Relaxed structures from a DFT study of these cases:
- (cyclopentadienyl)tris(dimethylamido)hafnium adsorbed on a full inhibitor layer of (dimethylamino)trimethylsilane (bound by SiMe3(NMe2) → SiC5H14N* + ½ H2; 1.9 per nm²), less one molecule per cell, on bare Ru(0001)
- the reaction [C5H14NSi]* + HfCp(NMe2)3 → NMe2* + [C5H14NSi]Hf(C5H5)(NMe2)2* (HfCp(NMe2)3 = (cyclopentadienyl)tris(dimethylamido)hafnium) at a full inhibitor layer of (dimethylamino)trimethylsilane (bound by SiMe3(NMe2) → SiC5H14N* + ½ H2; 1.9 per nm²) on bare Ru(0001)
- the reaction HfCp(NMe2)3 → C11H22HfN3* + H* (by C-H scission; HfCp(NMe2)3 = (cyclopentadienyl)tris(dimethylamido)hafnium) at a full inhibitor layer of (dimethylamino)trimethylsilane (bound by SiMe3(NMe2) → SiC5H14N* + ½ H2; 1.9 per nm²), less one molecule per cell, on bare Ru(0001)
- the reaction HfCp(NMe2)3 → C11H22HfN3* + H* (by C-H scission; HfCp(NMe2)3 = (cyclopentadienyl)tris(dimethylamido)hafnium) at a full inhibitor layer of (dimethylamino)trimethylsilane (bound by SiMe3(NMe2) → SiC5H14N* + ½ H2; 1.9 per nm²) on bare Ru(0001)
- the reaction HfCp(NMe2)3 → Hf(C5H5)(NMe2)2* + NMe2* (HfCp(NMe2)3 = (cyclopentadienyl)tris(dimethylamido)hafnium) at a full inhibitor layer of (dimethylamino)trimethylsilane (bound by SiMe3(NMe2) → SiC5H14N* + ½ H2; 1.9 per nm²) on bare Ru(0001)
- (cyclopentadienyl)tris(dimethylamido)hafnium adsorbed on a full inhibitor layer of (dimethylamino)trimethylsilane (bound by SiMe3(NMe2) → SiC5H14N* + ½ H2; 1.9 per nm²) on bare Ru(0001)

They can include metastable forms and reference structures, such as a clean host or a free molecule. Learned potentials proposed many of the starting structures, and made any amorphous part.

A slab (C26H65HfN6Ru100Si3), relaxed in r2SCAN+rVV10 with the first 50 atoms held:
201
Lattice="13.485 0 0 -6.7425 11.6784 0 0 0 30" pbc="T T F"
Ru 0 1.557 6
Ru 2.697 1.557 6
Ru 5.394 1.557 6
Ru 8.091 1.557 6
Ru 10.788 1.557 6
Ru -1.349 3.893 6
Ru 1.348 3.893 6
Ru 4.045 3.893 6
Ru 6.742 3.893 6
Ru 9.439 3.893 6
Ru -2.697 6.229 6
Ru 0 6.229 6
Ru 2.697 6.229 6
Ru 5.394 6.229 6
Ru 8.091 6.229 6
Ru -4.046 8.564 6
Ru -1.349 8.564 6
Ru 1.348 8.564 6
Ru 4.045 8.564 6
Ru 6.742 8.564 6
Ru -5.394 10.9 6
Ru -2.697 10.9 6
Ru 0 10.9 6
Ru 2.697 10.9 6
Ru 5.394 10.9 6
Ru 1.348 0.779 8.126
Ru 4.045 0.779 8.126
Ru 6.742 0.779 8.126
Ru 9.439 0.779 8.126
Ru 12.136 0.779 8.126
Ru 0 3.114 8.126
Ru 2.697 3.114 8.126
Ru 5.394 3.114 8.126
Ru 8.091 3.114 8.126
Ru 10.788 3.114 8.126
Ru -1.349 5.45 8.126
Ru 1.348 5.45 8.126
Ru 4.045 5.45 8.126
Ru 6.742 5.45 8.126
Ru 9.439 5.45 8.126
Ru -2.697 7.786 8.126
Ru 0 7.786 8.126
Ru 2.697 7.786 8.126
Ru 5.394 7.786 8.126
Ru 8.091 7.786 8.126
Ru -4.046 10.121 8.126
Ru -1.349 10.121 8.126
Ru 1.348 10.121 8.126
Ru 4.045 10.121 8.126
Ru 6.742 10.121 8.126
Ru 0.002 1.568 10.248
Ru 2.694 1.564 10.247
Ru 10.784 1.553 10.249
Ru 4.052 3.9 10.247
Ru 0.004 6.219 10.249
Ru 8.079 6.227 10.248
Ru 4.036 8.565 10.245
Ru 6.737 8.562 10.246
Ru 5.398 1.562 10.255
Ru 8.089 1.561 10.251
Ru -1.335 3.89 10.258
Ru 1.342 3.889 10.262
Ru 6.739 3.904 10.256
Ru 9.442 3.892 10.251
Ru -2.693 6.222 10.253
Ru 2.696 6.226 10.257
Ru 5.401 6.225 10.259
Ru -4.057 8.556 10.253
Ru -1.343 8.563 10.256
Ru 1.347 8.571 10.262
Ru -5.395 10.915 10.252
Ru -2.684 10.895 10.254
Ru 0.009 10.89 10.252
Ru 2.689 10.891 10.255
Ru 5.387 10.9 10.254
Ru 1.348 0.745 12.33
Ru 4.063 0.804 12.279
Ru 6.733 0.817 12.281
Ru 9.461 0.795 12.289
Ru 12.104 0.751 12.276
Ru 2.73 3.128 12.308
Ru 5.397 3.092 12.289
Ru 8.098 3.086 12.293
Ru 10.761 3.122 12.291
Ru -1.369 5.448 12.287
Ru 9.478 5.43 12.276
Ru 1.375 5.46 12.29
Ru 4.017 5.462 12.292
Ru 0.003 7.749 12.32
Ru -2.69 7.762 12.283
Ru 2.712 7.753 12.287
Ru 5.368 7.805 12.304
Ru 8.124 7.795 12.329
Ru -4.048 10.122 12.278
Ru -1.373 10.143 12.342
Ru 4.064 10.131 12.288
Ru 6.722 10.122 12.282
Ru -0.012 3.097 12.401
Ru 6.76 5.449 12.393
Ru 1.355 10.135 12.392
H 0.244 7.18 14.309
C 1.325 0.286 14.421
C 8.574 7.942 14.416
H 2.917 3.58 14.522
H 4.934 7.938 14.515
C -1.665 10.336 14.464
H 9.119 0.399 14.714
N -0.115 2.955 14.701
H 11.249 2.995 14.681
H 7.769 3.527 14.692
N 6.856 5.442 14.681
H -3.941 7.498 14.694
N 1.34 10.229 14.671
H -6.243 11.296 14.712
H 7.35 0.543 14.776
H 11.953 1.368 14.802
H 4.739 5.527 14.802
H -4.898 8.987 14.766
H -2.565 9.798 14.8
H -1.779 11.384 14.778
H -4.482 11.485 14.754
H 5.434 3.898 14.892
H 0.907 4.799 14.93
H -0.861 4.911 14.909
H 8.902 4.885 14.857
H 2.477 8.45 14.877
H 3.422 9.949 14.855
C 12.067 2.409 15.128
C 7.912 4.52 15.149
C 1.461 11.627 15.128
C 5.569 4.939 15.206
C -0.178 7.686 15.207
C 2.494 9.489 15.218
Si 1.215 1.882 15.341
H 3.656 2.199 15.341
C -0.013 4.315 15.265
Si 7.206 7.11 15.328
H -1.191 7.294 15.339
Si -0.226 9.548 15.296
C 2.795 2.871 15.362
C 5.602 8.061 15.386
H 5.813 9.131 15.468
H 0.445 7.304 16.025
H 8.252 0.004 16.224
H 11.96 2.456 16.221
H 7.877 4.403 16.24
H 2.863 3.474 16.276
H 5.538 4.973 16.303
H 5.015 7.757 16.261
H 2.499 9.515 16.317
H -0.037 4.295 16.366
H 6.446 2.068 16.626
C 0.802 1.526 17.148
H 9.494 1.721 17.095
C 7.704 6.908 17.138
C -0.242 9.864 17.153
H -0.048 0.85 17.262
H 8.685 6.446 17.263
H -0.225 10.919 17.429
H 4.537 0.415 17.515
C 5.828 2.224 17.5
H 1.675 1.032 17.585
H 7.762 7.912 17.57
H -1.169 9.439 17.551
H 0.612 2.424 17.743
H 6.975 6.348 17.731
H 0.584 9.373 17.675
C 4.825 1.349 17.975
H 8.703 2.988 18.049
H 2.873 11.116 18.038
C 9.263 2.052 18.12
H 6.569 4.166 18.314
C 5.89 3.329 18.382
H 10.226 2.285 18.604
N 8.526 1.055 18.868
C 2.565 11.522 19.015
C 4.256 1.921 19.14
C 4.912 3.144 19.391
H 1.993 10.749 19.531
H -2.43 10.803 19.453
H 10.231 0.028 19.587
Hf 6.703 1.394 19.736
H 3.472 1.487 19.742
H -1.507 9.417 20.043
H 4.725 3.812 20.219
C -1.825 10.442 20.283
N -0.686 11.301 20.517
H 9.278 2.81 20.886
H -2.468 10.378 21.174
N 7.298 2.383 21.421
H 0.504 9.766 21.364
C 0.115 10.766 21.61
C 8.563 3.031 21.68
H 8.461 4.126 21.752
H 0.967 11.414 21.829
H 5.402 2.121 22.292
C 6.349 2.635 22.484
H -0.477 10.668 22.532
H 9 2.69 22.632
H 6.13 3.709 22.605
H 6.726 2.271 23.452

A slab (C26H65HfN6Ru100Si3), relaxed in r2SCAN+rVV10 with the first 50 atoms held:
201
Lattice="13.485 0 0 -6.7425 11.6784 0 0 0 30" pbc="T T F"
Ru 0 1.557 6
Ru 2.697 1.557 6
Ru 5.394 1.557 6
Ru 8.091 1.557 6
Ru 10.788 1.557 6
Ru -1.349 3.893 6
Ru 1.348 3.893 6
Ru 4.045 3.893 6
Ru 6.742 3.893 6
Ru 9.439 3.893 6
Ru -2.697 6.229 6
Ru 0 6.229 6
Ru 2.697 6.229 6
Ru 5.394 6.229 6
Ru 8.091 6.229 6
Ru -4.046 8.564 6
Ru -1.349 8.564 6
Ru 1.348 8.564 6
Ru 4.045 8.564 6
Ru 6.742 8.564 6
Ru -5.394 10.9 6
Ru -2.697 10.9 6
Ru 0 10.9 6
Ru 2.697 10.9 6
Ru 5.394 10.9 6
Ru 1.348 0.779 8.126
Ru 4.045 0.779 8.126
Ru 6.742 0.779 8.126
Ru 9.439 0.779 8.126
Ru 12.136 0.779 8.126
Ru 0 3.114 8.126
Ru 2.697 3.114 8.126
Ru 5.394 3.114 8.126
Ru 8.091 3.114 8.126
Ru 10.788 3.114 8.126
Ru -1.349 5.45 8.126
Ru 1.348 5.45 8.126
Ru 4.045 5.45 8.126
Ru 6.742 5.45 8.126
Ru 9.439 5.45 8.126
Ru -2.697 7.786 8.126
Ru 0 7.786 8.126
Ru 2.697 7.786 8.126
Ru 5.394 7.786 8.126
Ru 8.091 7.786 8.126
Ru -4.046 10.121 8.126
Ru -1.349 10.121 8.126
Ru 1.348 10.121 8.126
Ru 4.045 10.121 8.126
Ru 6.742 10.121 8.126
Ru 5.406 1.567 10.246
Ru 1.351 3.886 10.242
Ru 4.049 3.898 10.246
Ru 9.441 3.886 10.247
Ru -2.687 6.221 10.248
Ru 8.074 6.223 10.248
Ru -4.054 8.573 10.236
Ru -1.34 8.566 10.247
Ru 4.041 8.564 10.242
Ru 6.731 8.566 10.234
Ru -5.374 10.899 10.207
Ru -2.689 10.89 10.234
Ru 0.014 1.552 10.263
Ru 2.68 1.553 10.269
Ru 8.09 1.558 10.255
Ru 10.79 1.559 10.267
Ru -1.339 3.893 10.254
Ru 6.742 3.905 10.258
Ru 0.001 6.228 10.255
Ru 2.698 6.233 10.262
Ru 5.4 6.223 10.264
Ru 1.347 8.57 10.264
Ru 0.007 10.889 10.256
Ru 2.693 10.893 10.26
Ru 5.392 10.909 10.262
Ru 4.062 0.806 12.288
Ru 6.728 0.818 12.276
Ru 9.47 0.8 12.298
Ru 12.083 0.783 12.311
Ru 2.739 3.116 12.297
Ru 5.37 3.087 12.292
Ru 8.101 3.084 12.293
Ru 10.77 3.108 12.294
Ru -1.342 5.462 12.277
Ru 1.366 5.471 12.288
Ru 4.034 5.456 12.293
Ru 9.471 5.464 12.297
Ru 8.121 7.725 12.322
Ru -2.711 7.8 12.287
Ru 0.006 7.767 12.308
Ru 2.723 7.768 12.294
Ru 5.371 7.801 12.287
Ru -4.049 10.122 12.332
Ru -1.384 10.145 12.344
Ru 4.073 10.116 12.291
Ru 6.731 10.102 12.312
Ru -0.005 3.165 12.4
Ru 6.71 5.435 12.408
Ru 1.356 10.135 12.395
Ru 1.341 0.809 12.503
C -5.311 10.837 13.758
H 7.109 10.359 14.045
C 9.169 6.945 14.052
H 9.57 5.863 14.176
H 0.115 7.319 14.478
H -3.481 7.549 14.475
C -1.618 10.452 14.459
H 9.24 0.379 14.648
N 0.112 3.355 14.607
Si 0.706 1.608 14.651
H 2.103 4.075 14.736
H 0.853 5.335 14.654
N 6.775 5.378 14.742
N 1.377 10.256 14.685
H -1.718 11.516 14.724
H 7.479 0.604 14.779
H 6.75 3.269 14.802
H 8.378 3.972 14.804
H -2.54 9.962 14.807
H -4.882 10.799 14.767
H 11.527 3.004 14.886
H -1.468 4.707 14.92
H 2.443 8.433 14.88
H 5.996 8.52 14.935
H 3.451 9.892 14.877
H 11.864 0.623 14.991
H 4.838 4.578 14.957
H 4.9 6.347 14.991
C 1.096 4.34 15.065
C 1.577 11.657 15.108
C -1.176 3.691 15.222
C 7.359 4.095 15.189
C 2.501 9.468 15.231
C 5.411 5.44 15.317
Si 7.786 6.781 15.298
C -0.223 7.822 15.402
Si -0.214 9.687 15.361
C 12.788 0.726 15.576
H 3.004 2.166 15.551
H -1.24 7.465 15.594
C 6.692 8.226 15.726
C 2.12 1.639 15.92
H 7.328 9.09 15.94
H 6.357 11.395 15.857
H 2.432 0.616 16.146
H 8.418 0.058 16.199
H 1.088 4.418 16.162
H 0.425 7.452 16.203
H -1.105 3.658 16.319
H 7.378 4.038 16.284
H 2.502 9.485 16.331
H 5.444 5.402 16.417
H 12.546 1.266 16.497
H 9.748 1.923 16.507
H 6.128 8 16.637
H 1.802 2.102 16.861
H 9.299 5.493 16.856
C 8.597 6.326 16.937
H 6.331 2.182 17.164
C -0.235 10.205 17.17
H 9.163 7.197 17.284
H -0.32 11.286 17.284
H 3.599 11.421 17.405
C 9.665 2.273 17.548
H 8.971 3.115 17.567
H -1.113 9.755 17.644
H 7.866 6.093 17.716
H 0.64 9.882 17.743
H 10.659 2.659 17.826
C 6.137 2.326 18.217
C 10.188 0.125 18.426
N 9.238 1.224 18.45
H 4.871 0.571 18.712
H 7.243 4.205 18.703
H 11.178 0.439 18.794
C 5.375 1.467 19.039
C 6.613 3.387 19.022
H 3.101 10.974 19.047
Hf 7.805 1.364 19.906
H 10.686 2.623 20.248
H -1.254 10.741 20.183
C 6.136 3.187 20.342
H -0.195 9.332 20.265
C 5.371 2 20.351
C -0.415 10.307 20.723
N 0.742 11.177 20.693
H 2.139 9.607 20.984
H 4.882 1.564 21.21
H 6.338 3.824 21.19
C 10.293 2.751 21.258
N 8.984 2.151 21.372
C 1.827 10.559 21.442
H 10.277 3.829 21.484
H 2.698 11.216 21.487
H -0.737 10.108 21.758
H 11.007 2.29 21.96
H 1.52 10.334 22.475
C 8.46 2.275 22.715
H 7.476 1.802 22.796
H 8.354 3.327 23.026
H 9.118 1.785 23.449

A slab (C15H42N3Ru100Si3), relaxed in r2SCAN+rVV10 with the first 50 atoms held:
163
Lattice="13.485 0 0 -6.7425 11.6784 0 0 0 25" pbc="T T F"
Ru 0 1.557 6
Ru 2.697 1.557 6
Ru 5.394 1.557 6
Ru 8.091 1.557 6
Ru 10.788 1.557 6
Ru -1.349 3.893 6
Ru 1.348 3.893 6
Ru 4.045 3.893 6
Ru 6.742 3.893 6
Ru 9.439 3.893 6
Ru -2.697 6.229 6
Ru 0 6.229 6
Ru 2.697 6.229 6
Ru 5.394 6.229 6
Ru 8.091 6.229 6
Ru -4.046 8.564 6
Ru -1.349 8.564 6
Ru 1.348 8.564 6
Ru 4.045 8.564 6
Ru 6.742 8.564 6
Ru -5.394 10.9 6
Ru -2.697 10.9 6
Ru 0 10.9 6
Ru 2.697 10.9 6
Ru 5.394 10.9 6
Ru 1.348 0.779 8.126
Ru 4.045 0.779 8.126
Ru 6.742 0.779 8.126
Ru 9.439 0.779 8.126
Ru 12.136 0.779 8.126
Ru 0 3.114 8.126
Ru 2.697 3.114 8.126
Ru 5.394 3.114 8.126
Ru 8.091 3.114 8.126
Ru 10.788 3.114 8.126
Ru -1.349 5.45 8.126
Ru 1.348 5.45 8.126
Ru 4.045 5.45 8.126
Ru 6.742 5.45 8.126
Ru 9.439 5.45 8.126
Ru -2.697 7.786 8.126
Ru 0 7.786 8.126
Ru 2.697 7.786 8.126
Ru 5.394 7.786 8.126
Ru 8.091 7.786 8.126
Ru -4.046 10.121 8.126
Ru -1.349 10.121 8.126
Ru 1.348 10.121 8.126
Ru 4.045 10.121 8.126
Ru 6.742 10.121 8.126
Ru 2.694 1.565 10.239
Ru 5.399 1.569 10.247
Ru 4.047 3.892 10.25
Ru -2.687 6.219 10.247
Ru -0.001 6.227 10.25
Ru -1.339 8.56 10.239
Ru 4.044 8.567 10.249
Ru 6.734 8.559 10.24
Ru 5.383 10.896 10.247
Ru 0.008 1.568 10.251
Ru 8.095 1.558 10.251
Ru 10.783 1.56 10.253
Ru -1.338 3.888 10.254
Ru 1.348 3.885 10.261
Ru 6.741 3.903 10.255
Ru 9.44 3.889 10.251
Ru 2.697 6.226 10.258
Ru 5.402 6.232 10.26
Ru 8.078 6.23 10.251
Ru -4.058 8.571 10.254
Ru 1.342 8.569 10.26
Ru -5.381 10.908 10.253
Ru -2.697 10.884 10.253
Ru 0.006 10.887 10.252
Ru 2.689 10.894 10.254
Ru 12.131 0.749 12.297
Ru 1.307 0.757 12.339
Ru 4.035 0.772 12.298
Ru 6.723 0.798 12.299
Ru 9.449 0.805 12.293
Ru 2.721 3.12 12.294
Ru 5.364 3.129 12.287
Ru 8.11 3.092 12.293
Ru 10.761 3.109 12.292
Ru 4.026 5.444 12.294
Ru -1.317 5.466 12.287
Ru 1.358 5.472 12.294
Ru 9.47 5.456 12.297
Ru -2.694 7.799 12.3
Ru -0.004 7.761 12.294
Ru 2.714 7.766 12.292
Ru 5.374 7.804 12.293
Ru 8.136 7.758 12.34
Ru -4.044 10.121 12.302
Ru 4.05 10.089 12.286
Ru 6.757 10.111 12.301
Ru -1.347 10.169 12.341
Ru 0.005 3.149 12.41
Ru 6.709 5.439 12.41
Ru 1.382 10.095 12.41
C 0.053 0.248 14.044
C 9.201 6.922 14.045
C -1.153 11.507 14.044
H 12.402 0.476 14.162
H 6.355 0.698 14.164
H 9.57 5.825 14.164
H 4.671 0.278 14.478
H -3.434 7.493 14.477
H 6.864 10.905 14.477
N 0.001 3.12 14.754
H 6.557 3.349 14.83
H -1.734 4.314 14.829
N 6.734 5.448 14.754
N 1.362 10.114 14.753
H 3.263 11.02 14.829
H 8.658 0.488 14.869
H 3.057 2.054 14.928
H 11.431 2.573 14.866
H 8.227 3.934 14.866
H 4.736 4.808 14.947
H -1.092 8.001 14.928
H 6.144 8.629 14.931
H 1.861 4.128 14.953
H 0.434 5.173 14.953
H 4.937 6.565 14.952
H 1.303 7.999 14.952
H 2.922 8.71 14.952
C -1.381 3.357 15.229
C 7.213 4.131 15.23
C 2.258 11.191 15.23
Si 0.63 1.502 15.298
C 0.832 4.213 15.304
C 5.372 5.628 15.302
Si 7.827 6.796 15.299
C 1.892 8.846 15.304
Si -0.354 10.379 15.297
C 2.448 1.584 15.705
C 6.853 8.333 15.709
C -1.192 8.763 15.706
H 2.803 0.554 15.817
H -2.262 8.971 15.82
H 7.57 9.153 15.824
H -1.424 3.395 16.326
H 7.202 4.076 16.327
H 2.312 11.207 16.327
H 0.813 4.207 16.405
H 5.385 5.612 16.403
H 1.897 8.866 16.405
H 2.608 2.102 16.656
H 6.322 8.213 16.659
H -0.822 8.365 16.656
H 6.83 0.649 16.828
H 12.208 0.905 16.829
H 9.288 5.43 16.828
C -0.204 1.078 16.933
C 8.612 6.281 16.932
C -0.305 11.314 16.931
H 0.242 0.152 17.311
H 9.203 7.124 17.305
H -1.33 11.397 17.306
H -0.053 1.846 17.697
H 7.872 6.039 17.7
H 0.279 10.797 17.698

A slab (C15H42N3Ru100Si3), relaxed in r2SCAN+rVV10 with the first 50 atoms held:
163
Lattice="13.485 0 0 -6.7425 11.6784 0 0 0 25" pbc="T T F"
Ru 0 1.557 6
Ru 2.697 1.557 6
Ru 5.394 1.557 6
Ru 8.091 1.557 6
Ru 10.788 1.557 6
Ru -1.349 3.893 6
Ru 1.348 3.893 6
Ru 4.045 3.893 6
Ru 6.742 3.893 6
Ru 9.439 3.893 6
Ru -2.697 6.229 6
Ru 0 6.229 6
Ru 2.697 6.229 6
Ru 5.394 6.229 6
Ru 8.091 6.229 6
Ru -4.046 8.564 6
Ru -1.349 8.564 6
Ru 1.348 8.564 6
Ru 4.045 8.564 6
Ru 6.742 8.564 6
Ru -5.394 10.9 6
Ru -2.697 10.9 6
Ru 0 10.9 6
Ru 2.697 10.9 6
Ru 5.394 10.9 6
Ru 1.348 0.779 8.126
Ru 4.045 0.779 8.126
Ru 6.742 0.779 8.126
Ru 9.439 0.779 8.126
Ru 12.136 0.779 8.126
Ru 0 3.114 8.126
Ru 2.697 3.114 8.126
Ru 5.394 3.114 8.126
Ru 8.091 3.114 8.126
Ru 10.788 3.114 8.126
Ru -1.349 5.45 8.126
Ru 1.348 5.45 8.126
Ru 4.045 5.45 8.126
Ru 6.742 5.45 8.126
Ru 9.439 5.45 8.126
Ru -2.697 7.786 8.126
Ru 0 7.786 8.126
Ru 2.697 7.786 8.126
Ru 5.394 7.786 8.126
Ru 8.091 7.786 8.126
Ru -4.046 10.121 8.126
Ru -1.349 10.121 8.126
Ru 1.348 10.121 8.126
Ru 4.045 10.121 8.126
Ru 6.742 10.121 8.126
Ru 2.695 1.564 10.249
Ru 4.05 3.901 10.248
Ru 0.003 6.221 10.248
Ru -1.342 8.561 10.249
Ru 4.036 8.565 10.246
Ru 6.737 8.561 10.25
Ru 0.003 1.568 10.25
Ru 5.397 1.564 10.253
Ru 8.089 1.562 10.251
Ru 10.784 1.553 10.25
Ru -1.335 3.891 10.256
Ru 1.343 3.889 10.26
Ru 6.739 3.904 10.256
Ru 9.443 3.892 10.25
Ru -2.694 6.223 10.254
Ru 2.696 6.227 10.259
Ru 5.4 6.225 10.261
Ru 8.078 6.227 10.251
Ru -4.059 8.556 10.253
Ru 1.347 8.572 10.262
Ru -5.395 10.915 10.252
Ru -2.684 10.893 10.253
Ru 0.01 10.89 10.251
Ru 2.689 10.89 10.256
Ru 5.387 10.9 10.254
Ru 1.341 0.748 12.333
Ru 4.059 0.798 12.281
Ru 6.735 0.819 12.276
Ru 9.461 0.793 12.29
Ru 12.105 0.752 12.275
Ru 2.73 3.129 12.308
Ru 5.394 3.094 12.289
Ru 8.098 3.087 12.29
Ru 10.765 3.123 12.289
Ru 9.48 5.435 12.274
Ru -1.365 5.46 12.288
Ru 1.373 5.468 12.292
Ru 4.016 5.46 12.292
Ru -2.684 7.765 12.283
Ru 0.003 7.751 12.309
Ru 2.706 7.755 12.29
Ru 5.366 7.801 12.307
Ru 8.123 7.792 12.335
Ru -4.045 10.122 12.279
Ru -1.37 10.143 12.334
Ru 4.066 10.128 12.288
Ru 6.721 10.121 12.283
Ru -0.012 3.105 12.398
Ru 6.758 5.441 12.398
Ru 1.35 10.137 12.399
C 1.255 0.315 14.428
C 8.543 7.921 14.431
C -1.689 10.431 14.432
H 2.973 3.508 14.533
H 0.213 7.342 14.522
H 4.917 7.823 14.532
H 9.209 0.399 14.64
H 11.234 3.093 14.636
H 7.882 3.5 14.635
N -0.131 3.013 14.691
N 6.895 5.378 14.691
H -3.961 7.502 14.705
N 1.338 10.281 14.692
H -6.335 11.347 14.705
H -1.818 11.49 14.709
H 7.454 0.633 14.819
H 11.908 1.456 14.812
H 8.965 4.901 14.815
H -4.953 8.965 14.781
H -2.586 9.897 14.782
H -4.572 11.488 14.777
H 5.526 3.784 14.87
H 0.932 4.836 14.912
H -0.831 4.993 14.875
H 4.784 5.391 14.91
H 2.386 8.448 14.906
H 3.404 9.897 14.872
C 8.298 0 15.117
C 12.034 2.502 15.112
C 7.995 4.488 15.113
C -0.002 4.377 15.243
C 5.647 4.809 15.241
C 2.456 9.486 15.24
Si 1.165 1.91 15.348
Si 7.203 7.051 15.35
Si -0.263 9.707 15.348
C 2.765 2.868 15.409
C -0.236 7.842 15.4
C 5.575 7.962 15.408
H 3.604 2.171 15.495
H -1.259 7.465 15.486
H 5.762 9.036 15.493
H 8.432 0.065 16.205
H 11.909 2.583 16.201
H 7.985 4.338 16.202
H 2.78 3.535 16.278
H -0.038 4.368 16.343
H 5.672 4.78 16.341
H 0.335 7.49 16.267
H 4.989 7.643 16.277
H 2.467 9.519 16.34
C 0.713 1.572 17.148
H -0.154 0.915 17.244
C 7.716 6.828 17.151
C -0.327 10.257 17.151
H 8.716 6.401 17.251
H -0.46 11.336 17.253
H 1.56 1.061 17.614
H 7.74 7.819 17.615
H -1.195 9.779 17.615
H 0.521 2.477 17.731
H 7.023 6.215 17.734
H 0.551 9.965 17.732

A slab (C15H42N3Ru100Si3), relaxed in r2SCAN+rVV10 with the first 50 atoms held:
163
Lattice="13.485 0 0 -6.7425 11.6784 0 0 0 25" pbc="T T F"
Ru 0 1.557 6
Ru 2.697 1.557 6
Ru 5.394 1.557 6
Ru 8.091 1.557 6
Ru 10.788 1.557 6
Ru -1.349 3.893 6
Ru 1.348 3.893 6
Ru 4.045 3.893 6
Ru 6.742 3.893 6
Ru 9.439 3.893 6
Ru -2.697 6.229 6
Ru 0 6.229 6
Ru 2.697 6.229 6
Ru 5.394 6.229 6
Ru 8.091 6.229 6
Ru -4.046 8.564 6
Ru -1.349 8.564 6
Ru 1.348 8.564 6
Ru 4.045 8.564 6
Ru 6.742 8.564 6
Ru -5.394 10.9 6
Ru -2.697 10.9 6
Ru 0 10.9 6
Ru 2.697 10.9 6
Ru 5.394 10.9 6
Ru 1.348 0.779 8.126
Ru 4.045 0.779 8.126
Ru 6.742 0.779 8.126
Ru 9.439 0.779 8.126
Ru 12.136 0.779 8.126
Ru 0 3.114 8.126
Ru 2.697 3.114 8.126
Ru 5.394 3.114 8.126
Ru 8.091 3.114 8.126
Ru 10.788 3.114 8.126
Ru -1.349 5.45 8.126
Ru 1.348 5.45 8.126
Ru 4.045 5.45 8.126
Ru 6.742 5.45 8.126
Ru 9.439 5.45 8.126
Ru -2.697 7.786 8.126
Ru 0 7.786 8.126
Ru 2.697 7.786 8.126
Ru 5.394 7.786 8.126
Ru 8.091 7.786 8.126
Ru -4.046 10.121 8.126
Ru -1.349 10.121 8.126
Ru 1.348 10.121 8.126
Ru 4.045 10.121 8.126
Ru 6.742 10.121 8.126
Ru 2.702 1.562 10.235
Ru 4.046 3.896 10.245
Ru -2.687 6.221 10.244
Ru 0.001 6.228 10.249
Ru 1.348 8.562 10.246
Ru 6.733 8.562 10.24
Ru -2.682 10.889 10.224
Ru 0 10.893 10.245
Ru 2.697 10.897 10.25
Ru 5.386 10.895 10.249
Ru 0.009 1.571 10.254
Ru 5.397 1.559 10.253
Ru 8.094 1.556 10.261
Ru 10.784 1.559 10.251
Ru -1.342 3.889 10.251
Ru 1.346 3.884 10.265
Ru 6.74 3.901 10.26
Ru 9.439 3.885 10.252
Ru 2.698 6.227 10.258
Ru 5.398 6.233 10.264
Ru 8.074 6.23 10.254
Ru -4.062 8.565 10.256
Ru -1.338 8.568 10.258
Ru 4.045 8.563 10.259
Ru -5.387 10.908 10.253
Ru 12.141 0.75 12.305
Ru 1.286 0.78 12.325
Ru 4.058 0.768 12.317
Ru 6.771 0.789 12.296
Ru 9.429 0.767 12.302
Ru 2.722 3.117 12.294
Ru 5.364 3.096 12.284
Ru 8.095 3.076 12.298
Ru 10.767 3.102 12.288
Ru 4.024 5.446 12.297
Ru -1.321 5.47 12.28
Ru 1.361 5.468 12.295
Ru 9.467 5.46 12.292
Ru -2.692 7.765 12.291
Ru 0.015 7.786 12.304
Ru 2.701 7.786 12.306
Ru 5.375 7.802 12.3
Ru 8.125 7.75 12.34
Ru -4.023 10.132 12.315
Ru 1.358 10.118 12.301
Ru 4.018 10.1 12.302
Ru 6.754 10.103 12.293
Ru -0.012 3.158 12.414
Ru 6.715 5.431 12.396
Ru -1.352 10.13 12.37
C -2.571 10.794 14.012
C 0.105 0.319 14.085
C 9.156 6.938 14.069
H 4.062 0.241 14.216
H 12.449 0.478 14.195
H 9.554 5.856 14.174
H -3.655 10.398 14.171
H -3.482 7.519 14.494
H 6.971 10.984 14.517
H 6.998 3.234 14.6
N -0.124 3.182 14.731
N 6.805 5.331 14.705
H 2.993 2.39 14.849
H 11.366 2.435 14.809
H 8.533 4.087 14.827
H -1.97 4.203 14.753
H 6.786 0.395 14.9
H 4.922 4.407 14.93
H 0.089 5.272 14.939
H 5.894 8.422 14.857
H 1.617 4.382 14.951
H 4.875 6.176 14.979
C 7.478 4.078 15.111
H -1 8.001 15.092
C -1.533 3.287 15.17
H 0.299 9.185 15.174
Si 0.63 1.632 15.306
C 0.581 4.358 15.291
C 5.446 5.3 15.291
Si 7.75 6.763 15.294
H 5.914 1.789 15.566
C 2.431 1.938 15.673
C 6.609 8.191 15.652
C -0.63 8.865 15.655
Si -1.878 10.25 15.719
C 6.414 0.845 15.83
H 7.214 9.088 15.812
H 2.926 0.994 15.917
H 7.399 3.914 16.194
H -3.835 8.846 16.171
H -1.604 3.332 16.265
H 7.294 1.084 16.445
H 0.553 4.347 16.39
H 5.491 5.258 16.39
N -1.233 11.633 16.516
H 2.511 2.585 16.553
H 6.057 7.992 16.577
H -0.397 8.546 16.677
C -3.353 9.66 16.714
H 12.293 0.954 16.901
H 9.27 5.552 16.899
H -4.101 10.445 16.855
C -0.129 1.194 16.971
C 8.461 6.282 16.973
H 0.381 0.308 17.361
H 8.859 7.17 17.468
H 7.69 5.869 17.631
H 4.65 1.467 17.715
H -0.006 1.989 17.713
H -3.068 9.273 17.695
C 5.1 0.467 17.803
H -2.373 11.489 18.274
H 5.96 0.556 18.482
